Relaxed structures from a DFT study of randomly placed Ta vacancies in TaN (Fm-3m); 5.8 per 100 lattice sites, or 12% of the Ta sites

They can include metastable forms, forms that only their symmetry keeps from distorting, and reference structures, such as a clean host or a free molecule. Many lattices were held, and may come from another functional. Learned potentials proposed many of the starting structures, and made any amorphous part.

A periodic cell (104 N and 92 Ta atoms), relaxed in PBEsol with the lattice free:
196
Lattice="10.8906 6.445 0.0063 -6.5596 8.6296 -6.5454 -4.361 6.4639 10.8867" pbc="T T T"
N -4.26 6.428 -4.462
Ta -4.451 8.642 -4.52
Ta -2.148 10.823 -4.455
N -0.009 10.746 -4.404
N -4.328 10.758 -4.445
N 2.171 12.907 -4.428
N 4.248 15.172 -4.366
Ta -0.109 8.518 -4.317
N -2.305 8.634 -4.294
Ta 2.157 10.805 -4.289
N -2.264 12.936 -4.318
Ta 4.385 12.959 -4.269
Ta 2.031 15.005 -4.326
Ta -4.552 6.541 -2.302
Ta -0.171 6.457 -2.298
Ta 2.33 8.589 -2.343
N -4.319 8.655 -2.263
Ta 4.338 10.688 -2.3
Ta 2.095 12.99 -2.3
Ta -0.06 15.031 -2.261
Ta -2.151 4.376 -2.217
N -2.368 6.562 -2.169
N 0.126 8.592 -2.153
Ta 6.551 8.625 -2.243
Ta -0.124 10.737 -2.242
N -6.527 10.767 -2.218
Ta -4.428 10.811 -2.203
N -2.264 10.837 -2.236
N 0.02 12.883 -2.185
N -4.342 12.982 -2.21
N 0.002 4.311 -2.064
N 2.07 6.422 -2.131
N 4.409 8.562 -2.127
Ta -2.087 8.721 -2.108
N 2.129 10.787 -2.095
N 6.537 10.844 -2.115
N 4.209 12.845 -2.083
Ta -2.069 12.962 -2.1
Ta 4.348 15.035 -2.119
N 2.132 15.153 -2.095
Ta 2.306 17.328 -2.057
N 2.105 8.713 -0.181
N -2.044 4.235 -0.076
N 4.325 6.406 -0.067
Ta 6.593 6.415 -0.07
N -4.401 6.505 -0.089
N -0.1 6.488 -0.121
Ta 8.638 8.54 -0.064
N 6.412 8.62 -0.056
N 4.425 10.696 -0.071
N -4.374 10.778 -0.092
N -0.017 10.806 -0.084
N 2.174 12.94 -0.095
Ta -2.122 15.113 -0.055
Ta -0.142 17.248 -0.128
N -0.046 2.154 -0.009
Ta 4.416 4.238 0.03
N 2.267 4.334 -0.046
N 6.508 4.317 -0.043
Ta -2.29 6.388 0.045
N 8.759 6.432 0.012
N -2.221 8.626 0.023
Ta -0.054 8.694 0.014
Ta -4.385 8.839 -0.02
Ta -4.427 12.746 -0.003
N -2.232 12.882 0.007
Ta -0.058 12.909 0.047
N -4.338 15.079 0.032
N 0.077 15.093 -0.034
N 4.377 15.111 0.044
N 2.098 17.224 0.04
Ta 0.174 4.316 0.125
Ta 2.087 6.559 0.081
Ta 4.244 8.552 0.112
Ta 2.189 10.827 0.126
Ta 6.623 10.798 0.095
N -6.503 12.892 0.059
Ta 4.388 12.888 0.085
Ta 2.243 15.069 0.147
Ta 2.188 8.589 2.043
N -0.183 17.269 2.047
Ta 0.091 2.265 2.081
Ta 2.098 4.238 2.096
Ta -2.347 4.372 2.052
N 6.547 6.298 2.137
Ta 0.079 6.447 2.077
Ta 4.501 6.45 2.128
Ta 6.512 8.553 2.12
N -4.349 8.705 2.109
Ta -2.4 8.707 2.134
Ta 0.077 10.743 2.075
Ta 4.367 10.828 2.143
N -4.352 12.684 2.094
Ta -2.297 12.785 2.088
N -8.634 12.93 2.089
Ta 2.103 12.896 2.105
Ta -4.365 14.976 2.138
N -2.13 15.005 2.1
N -2.135 6.514 2.181
N -0.04 8.586 2.242
N 8.738 8.605 2.203
Ta -6.303 8.731 2.186
N 6.461 10.805 2.232
Ta -6.402 12.831 2.156
N 4.308 12.987 2.196
N -6.509 15.054 2.197
Ta 0.057 15.134 2.22
Ta 2.049 17.2 2.204
Ta 0.026 19.402 2.244
N -0.138 4.359 2.299
N 2.28 6.425 2.29
N 4.339 8.639 2.315
N -2.084 10.743 2.29
N 2.229 10.749 2.323
N -6.66 10.754 2.297
N -0.097 12.922 2.278
N 2.28 15.041 2.301
Ta -2.356 17.216 2.266
N -2.204 4.359 4.238
Ta -4.382 12.941 4.216
Ta -2.337 19.412 4.201
N -4.327 6.5 4.327
N -0.05 6.468 4.296
N 4.273 6.489 4.296
N -2.161 8.606 4.29
N 2.262 8.597 4.292
N 6.692 8.562 4.26
N -0.068 10.789 4.31
N 2.21 12.873 4.339
Ta -8.827 13.02 4.269
Ta -10.822 15.072 4.272
Ta -2.268 15.097 4.276
N -8.733 15.272 4.276
Ta 0.036 17.122 4.257
N -6.553 17.229 4.28
Ta -4.352 17.345 4.299
Ta -2.328 6.503 4.409
N -4.329 10.745 4.409
Ta -2.316 10.709 4.443
Ta -6.332 10.765 4.405
N 4.286 10.788 4.375
Ta 6.491 10.755 4.389
N -6.614 12.922 4.361
N -2.173 12.903 4.353
Ta 4.556 12.929 4.351
N -0.124 15.046 4.438
Ta 2.026 15.047 4.433
Ta -6.659 15.099 4.361
N -4.462 15.147 4.386
N 4.286 15.073 4.368
N 2.234 17.234 4.401
N -2.136 17.26 4.426
N -0.132 19.327 4.44
Ta -0.024 4.319 4.519
Ta 2.047 6.507 4.519
Ta 0.037 8.635 4.502
Ta 4.496 8.643 4.474
Ta 2.02 10.698 4.473
Ta 0.022 12.971 4.469
Ta -1.976 4.289 6.446
Ta -2.096 8.613 6.445
N -4.204 12.844 6.404
N -2.259 15.1 6.435
N -0.101 17.207 6.429
Ta -4.441 6.532 6.521
Ta 1.981 8.699 6.508
N -6.663 10.747 6.54
N 0.038 12.874 6.541
N 4.27 12.896 6.542
N 2.218 15.027 6.526
Ta 4.464 15 6.526
N -2.219 6.45 6.559
N -4.266 8.622 6.552
N -0.055 8.626 6.583
N 4.197 8.64 6.628
Ta -4.407 10.708 6.595
N -2.201 10.781 6.564
N 2.266 10.777 6.553
N 6.659 10.795 6.585
Ta -6.411 12.928 6.551
Ta -2.036 12.987 6.577
Ta 1.978 17.177 6.569
Ta 4.413 10.795 6.71
Ta 2.123 12.829 6.663
Ta -0.033 12.813 8.59
N -4.314 6.463 8.696
Ta -2.09 6.492 8.738
N -2.218 8.589 8.653
N 2.116 8.575 8.677
Ta -0.015 8.68 8.692
Ta -2.165 10.677 8.657
N 4.383 10.745 8.727
N 2.1 12.946 8.722
N 4.322 15.048 8.684
Ta -4.459 8.582 8.767
N -0.044 10.761 8.751

A periodic cell (104 N and 92 Ta atoms), relaxed in PBEsol with the lattice free:
196
Lattice="-10.8638 0.0067 -6.5084 -4.3373 8.7482 8.6546 4.329 8.7495 -8.6598" pbc="T T T"
Ta -4.31 8.714 -13.007
N -6.488 8.794 -12.916
Ta -8.572 6.563 -10.941
Ta -4.272 10.969 -10.88
N -6.384 6.407 -10.8
Ta -4.26 6.712 -10.753
N -8.639 8.823 -10.767
N -4.354 8.833 -10.779
N -0.029 8.843 -10.848
N -6.454 10.823 -10.797
Ta -8.623 11.065 -10.823
Ta -6.484 8.62 -10.716
Ta -2.212 8.609 -10.697
N -8.755 6.428 -8.805
N -6.41 4.422 -8.655
Ta -2.178 6.649 -8.702
Ta -6.544 6.672 -8.667
Ta -0.005 8.619 -8.664
N -8.776 10.816 -8.7
N -4.366 11.085 -8.733
N -6.463 13.184 -8.712
Ta -8.604 4.288 -8.637
N -4.364 6.476 -8.637
Ta -8.739 8.612 -8.601
N -6.531 8.822 -8.61
N -2.212 8.815 -8.57
N 2.152 8.853 -8.56
Ta -2.325 10.922 -8.602
Ta -6.503 10.996 -8.561
Ta -8.561 13.006 -8.614
Ta -8.711 2.29 -6.632
N 2.006 6.503 -6.592
Ta -8.679 6.638 -6.629
Ta -8.603 11.049 -6.564
N -6.434 15.193 -6.601
N -6.505 2.14 -6.504
Ta -6.651 4.28 -6.527
N -4.42 4.315 -6.491
N -8.826 4.479 -6.458
N -10.838 6.471 -6.459
N -6.517 6.499 -6.486
N -2.244 6.564 -6.504
Ta -0.261 6.587 -6.45
Ta -6.236 8.703 -6.519
N -4.315 8.671 -6.474
N 0.005 8.826 -6.495
N -10.782 10.882 -6.466
N -6.449 10.862 -6.538
N -2.2 10.885 -6.48
Ta 0.005 11.075 -6.463
Ta -2.107 13.024 -6.498
N -8.699 13.174 -6.492
N -4.293 13.209 -6.491
N -10.756 15.205 -6.453
Ta -8.536 15.347 -6.504
N -10.865 2.026 -6.418
Ta -4.272 6.531 -6.434
Ta 2.223 8.566 -6.414
Ta -2.369 8.729 -6.413
N -8.673 8.831 -6.433
N 2.148 10.752 -6.443
N -8.786 2.106 -4.465
Ta -6.381 10.901 -4.523
Ta -4.362 13.173 -4.503
Ta -6.544 15.306 -4.48
N -4.415 2.169 -4.372
Ta -0.248 4.38 -4.418
N -10.859 4.518 -4.441
N -6.48 4.482 -4.397
N -8.754 6.486 -4.435
N -4.408 6.454 -4.359
N -10.821 8.778 -4.403
N -6.436 8.804 -4.415
N -2.084 8.834 -4.377
N -10.756 13.073 -4.374
N -6.439 13.115 -4.358
Ta -0.034 13.066 -4.383
Ta -10.921 2.321 -4.282
Ta -6.61 2.28 -4.287
Ta -8.696 4.277 -4.296
Ta -4.13 4.308 -4.318
N -2.177 4.359 -4.309
N 0.054 6.48 -4.329
Ta -6.563 6.701 -4.304
Ta -10.9 6.776 -4.293
Ta 0.061 8.593 -4.345
Ta -10.803 10.808 -4.252
N 0.031 10.827 -4.307
N -8.587 10.902 -4.348
Ta -2.266 10.989 -4.34
N -4.343 11.07 -4.282
Ta -8.534 13.104 -4.343
N -2.209 13.174 -4.281
Ta -10.956 15.292 -4.288
N -8.746 15.275 -4.313
N -4.352 15.35 -4.254
Ta -8.643 8.682 -4.227
Ta -10.889 4.296 -2.265
Ta -6.593 4.278 -2.263
Ta -8.684 6.675 -2.253
Ta -4.325 6.711 -2.338
Ta -2.154 8.68 -2.331
N -4.282 8.791 -2.279
Ta -12.959 10.716 -2.302
N -6.464 15.168 -2.273
N -2.231 15.192 -2.288
Ta -4.297 2.328 -2.193
Ta -2.215 4.316 -2.164
N 0.007 4.426 -2.238
N -4.412 4.525 -2.174
N -10.846 6.542 -2.175
N -2.23 6.536 -2.169
Ta -12.997 6.807 -2.158
Ta -6.451 8.796 -2.235
N -0.019 8.893 -2.211
N -10.85 10.697 -2.18
N -2.274 10.841 -2.164
N -6.547 10.914 -2.23
Ta -10.849 12.952 -2.163
N -8.684 13.226 -2.188
N 0.104 13.242 -2.24
N -6.447 2.06 -2.118
N -2.219 2.107 -2.15
Ta -0.118 2.198 -2.103
N -8.736 4.458 -2.092
N -6.505 6.524 -2.115
Ta -0.101 6.643 -2.137
N -8.677 8.819 -2.146
Ta -4.406 10.863 -2.111
Ta -8.749 10.995 -2.124
Ta -0.129 11.067 -2.15
Ta -6.521 12.976 -2.115
Ta -2.084 13.006 -2.07
N -4.317 13.121 -2.109
Ta -0.095 15.422 -2.13
Ta -4.339 15.366 -2.041
Ta -0.082 4.226 -0.077
N -6.555 4.379 -0.055
Ta -13.001 8.701 -0.117
Ta -0.082 8.679 -0.052
Ta -8.519 8.767 -0.064
N -13.143 10.867 -0.144
Ta -10.944 10.921 -0.102
Ta -0.08 13.065 -0.07
Ta -2.13 15.326 -0.086
N -4.349 2.089 0.017
Ta -4.4 4.307 -0.03
N -2.244 4.535 0.036
N -13.11 6.479 0.008
N -8.715 6.61 -0.03
N -4.309 6.565 -0.024
Ta -10.939 6.678 -0.023
N -10.826 8.79 0.047
N -6.506 8.757 -0.032
Ta -4.486 8.828 -0.033
N -2.246 8.781 -0.023
N -8.731 10.896 0.036
Ta -2.135 10.884 0.045
Ta -8.515 13.04 -0.028
Ta -0.053 17.341 0.034
Ta -2.153 2.319 0.056
Ta -6.491 6.586 0.097
Ta -2.114 6.721 0.059
N -4.308 10.922 0.062
Ta -4.555 12.912 0.149
N -6.522 13.14 0.064
N -2.31 13.116 0.057
N -4.317 15.142 0.09
Ta -8.701 4.423 0.187
N -4.276 4.54 2.114
N -6.526 6.558 2.147
N -4.369 8.717 2.087
N -13.102 8.823 2.103
N -8.728 8.838 2.126
Ta -8.361 10.973 2.142
N -2.057 11.015 2.134
Ta -2.144 4.295 2.195
N -2.193 6.52 2.206
Ta -8.711 6.686 2.196
Ta -4.364 6.762 2.191
Ta -10.925 8.681 2.233
N -6.518 10.9 2.235
N -4.282 13.192 2.2
Ta -2.099 13.155 2.195
Ta -5.385 9.832 3.294
Ta -6.443 6.589 4.201
N -4.307 6.541 4.341
Ta -8.728 8.759 4.269
N -2.198 8.755 4.28
N -2.19 13.077 4.333
N -2.196 4.506 4.363
N -6.587 8.693 4.408
N -10.859 8.814 4.435
N -4.254 11.033 4.389
N -4.335 8.802 6.512
Ta -6.498 8.651 6.556

A periodic cell (104 N and 92 Ta atoms), relaxed in PBEsol with the lattice free:
196
Lattice="-0.0118 -8.6664 8.6932 -4.3712 8.6415 8.6744 -13.0793 -2.1611 -2.1498" pbc="T T T"
Ta -10.943 -2.096 -0.117
N -13.112 -2.127 -0.028
N -6.514 0.016 0.043
N -2.172 -0.003 0.04
Ta -13.019 -4.34 0.133
N -8.771 -2.151 0.081
N -10.849 -0.031 0.096
Ta -12.973 -6.4 2.145
N -8.815 -4.265 2.106
Ta -13.047 -2.165 2.058
N -6.484 -2.225 2.131
N -2.077 -2.099 2.062
N -4.412 -0.074 2.053
N -8.784 -0.039 2.111
N -10.861 -2.195 2.195
Ta -4.241 -2.231 2.229
N -13.155 -0.055 2.228
Ta -2.204 0.124 2.221
Ta -13.051 2.012 2.169
Ta -4.286 2.116 2.22
N -15.195 2.207 2.241
Ta -10.976 -4.401 2.304
Ta -6.702 -4.435 2.283
N -13.205 -4.281 2.308
Ta -8.67 -2.118 2.338
Ta -11.006 0.02 2.29
Ta -6.613 -0.02 2.285
Ta -8.68 2.056 2.284
Ta -2.294 -2.22 4.245
Ta -4.347 0.004 4.214
Ta -2.227 2.183 4.171
N -13.111 -6.506 4.322
Ta -6.656 -6.395 4.282
N -2.069 -4.388 4.324
N -13.084 -2.161 4.317
Ta -6.69 -2.093 4.318
Ta -6.647 2.101 4.303
N -10.885 4.237 4.344
N -15.254 4.277 4.341
N -8.771 -6.553 4.425
N -10.736 -4.348 4.371
N -6.527 -4.237 4.385
Ta -4.288 -4.242 4.412
Ta -10.857 -2.245 4.389
N -8.759 -2.155 4.403
N -4.477 -2.107 4.447
N -10.848 -0.104 4.376
N -6.566 0.007 4.408
N -2.147 -0.005 4.443
Ta -10.971 2.044 4.365
N -8.789 2.125 4.376
N -13.082 2.18 4.368
N -6.453 4.279 4.355
Ta -10.935 -6.436 4.496
Ta -12.987 -4.346 4.513
Ta -13.067 0 4.534
N -4.414 2.127 4.462
Ta -15.189 2.096 4.555
N -13.211 -8.751 6.426
N -6.456 -6.615 6.435
N -2.181 2.151 6.423
N -8.714 -8.659 6.48
Ta -4.24 -6.611 6.488
Ta -6.659 -4.426 6.495
N -4.445 -4.445 6.52
N -13.034 -4.268 6.548
Ta -10.874 -4.34 6.45
N -8.75 -4.26 6.504
N -6.502 -2.189 6.537
Ta -13.305 -2.125 6.498
Ta -8.698 -2.142 6.482
N -2.13 -2.091 6.467
N -8.764 -0.023 6.53
N -4.399 -0.035 6.47
Ta -10.917 0.07 6.455
Ta -6.649 0.057 6.534
N -15.255 2.135 6.538
Ta -8.637 2.078 6.467
N -10.855 2.202 6.524
N -6.472 2.194 6.473
N -13.078 4.336 6.472
N -8.776 4.27 6.54
Ta -11.004 4.429 6.524
N -4.335 4.37 6.462
N -15.296 6.487 6.545
N -10.867 -6.474 6.564
N -2.106 -6.458 6.577
Ta -8.682 -6.431 6.569
Ta -2.245 -4.224 6.579
Ta -4.256 -2.256 6.631
N -10.966 -2.126 6.591
N -13.09 0.042 6.554
Ta -15.125 4.31 6.555
Ta -6.567 4.388 6.572
Ta -2.197 0.023 6.668
Ta -4.323 2.173 6.679
Ta -8.703 -8.677 8.486
N -15.207 -4.347 8.53
Ta -13.069 0.069 8.524
Ta -13.062 4.332 8.54
Ta -4.295 -8.652 8.607
Ta -11.114 -6.71 8.58
Ta -6.696 -6.482 8.589
Ta -13.141 -4.293 8.56
Ta -4.356 -4.195 8.613
N -15.204 -0.013 8.645
N -6.482 0.069 8.615
Ta -15.338 2.107 8.557
N -8.797 2.153 8.62
Ta -11.046 6.481 8.574
Ta -6.556 6.479 8.564
Ta -0.047 -8.596 8.7
N -4.473 -6.455 8.695
Ta -2.161 -6.533 8.687
N -13.106 -6.435 8.692
N -10.929 -4.391 8.676
Ta -8.72 -4.438 8.693
N -2.275 -4.401 8.676
N -6.552 -4.329 8.687
Ta -15.306 -2.184 8.719
N -8.84 -2.208 8.664
N -13.15 -2.096 8.666
N -4.397 -2.099 8.742
N -10.849 0.003 8.685
Ta -8.614 0.022 8.736
Ta -4.332 0.031 8.662
N -2.241 0.019 8.74
N -4.351 2.106 8.724
Ta -11.055 2.166 8.669
Ta -4.348 4.157 8.662
N -15.217 4.331 8.745
N -10.869 4.33 8.741
N -6.494 4.252 8.671
N -4.295 6.388 8.699
N -8.786 6.462 8.676
N -8.907 -6.572 8.773
Ta -6.651 -2.151 8.769
N -13.19 2.204 8.756
Ta -8.625 4.265 8.764
Ta -10.981 -2.159 8.86
Ta -15.291 -4.273 10.746
Ta -6.627 0.032 10.725
Ta -8.626 2.118 10.731
N -10.891 -6.451 10.813
N -6.518 -6.474 10.78
N -2.057 -6.444 10.766
N -4.457 -4.388 10.762
Ta -2.09 -4.337 10.768
Ta -15.353 -0.1 10.839
N -10.823 2.044 10.816
Ta -4.265 2.166 10.813
Ta -6.677 4.289 10.757
N -4.492 4.301 10.801
N -13.126 -4.428 10.868
N -8.866 -4.435 10.857
Ta -6.679 -4.261 10.863
Ta -10.991 -4.191 10.863
Ta -12.958 -2.194 10.893
Ta -8.701 -2.249 10.899
Ta -4.19 -2.228 10.879
N -6.444 -2.111 10.946
Ta -10.994 -0.16 10.897
N -8.796 -0.051 10.946
N -13.145 0.025 10.857
N -4.438 -0.031 10.884
N -15.182 2.063 10.889
N -6.501 2.155 10.914
N -8.886 4.26 10.937
N -15.153 -2.189 10.956
Ta -12.995 2.237 10.965
N -10.817 -2.175 11.107
Ta -4.271 -4.413 12.914
Ta -8.696 -4.305 12.992
N -8.697 -2.121 13.011
N -6.512 -0.032 12.955
N -10.936 0.061 13.034
N -8.828 2.216 12.955
N -4.47 2.215 12.983
Ta -13.049 -4.221 13.077
N -13.128 -2.205 13.067
Ta -6.542 -2.176 13.141
N -4.366 -2.203 13.055
Ta -13.116 -0.179 13.129
Ta -17.374 -0.056 13.107
N -15.244 -0.002 13.068
Ta -4.31 0.012 13.135
Ta -15.299 -2.168 13.235
Ta -8.73 0.034 13.153
Ta -6.671 2.076 13.157
N -10.841 -2.224 15.127
Ta -8.616 -2.231 15.123
N -6.498 -2.014 15.193
Ta -4.406 -2.046 15.196
Ta -10.943 -0.223 15.196
N -8.704 -0.087 15.221
N -4.468 0.032 15.246
